Relaxed crystal structures

BeGaAlSe4 (I-4), relaxed in r2SCAN:
{"group": "I-4", "cell": {"a": 5.379, "c": 10.846}, "sites": [["Be", "2a", 0, 0, 0], ["Ga", "2c", 0, 0.5, 0.25], ["Al", "2b", 0, 0, 0.5], ["Se", "8g", 0.2264, 0.2507, 0.8753]]}

BaAlBS4 (I222), relaxed in r2SCAN:
{"group": "I222", "cell": {"a": 7.739, "b": 7.675, "c": 5.566}, "sites": [["Ba", "2a", 0, 0, 0], ["Al", "2d", 0, 0.5, 0], ["B", "2b", 0.5, 0, 0], ["S", "8k", 0.1409, 0.6464, 0.2875]]}

RaAl2S4 (I422), relaxed in r2SCAN:
{"group": "I422", "cell": {"a": 8.005, "c": 5.902}, "sites": [["Ra", "2a", 0, 0, 0], ["Al", "4c", 0, 0.5, 0], ["S", "8j", 0.1514, 0.6514, 0.25]]}

SrAl2O4 (I422), relaxed in r2SCAN:
{"group": "I422", "cell": {"a": 6.251, "c": 4.942}, "sites": [["Sr", "2a", 0, 0, 0], ["Al", "4c", 0, 0.5, 0], ["O", "8j", 0.1444, 0.6444, 0.25]]}

BaAl2S4 (Fddd), relaxed in r2SCAN:
{"group": "Fddd", "origin": 2, "cell": {"a": 22.117, "b": 21.101, "c": 12.252}, "sites": [["Ba", "8a", 0.125, 0.125, 0.125], ["Ba", "8b", 0.125, 0.125, 0.625], ["Ba", "16e", 0.8743, 0.125, 0.125], ["Al", "32h", -0.0003, 0.9858, 0.1211], ["Al", "32h", -0.0001, 0.0523, 0.4162], ["S", "32h", 0.0767, -0.0003, 0.0006], ["S", "32h", 0.0768, 0.0001, 0.4996], ["S", "32h", -0.0004, 0.0699, 0.2363], ["S", "32h", 0.0004, 0.0976, 0.7656]]}
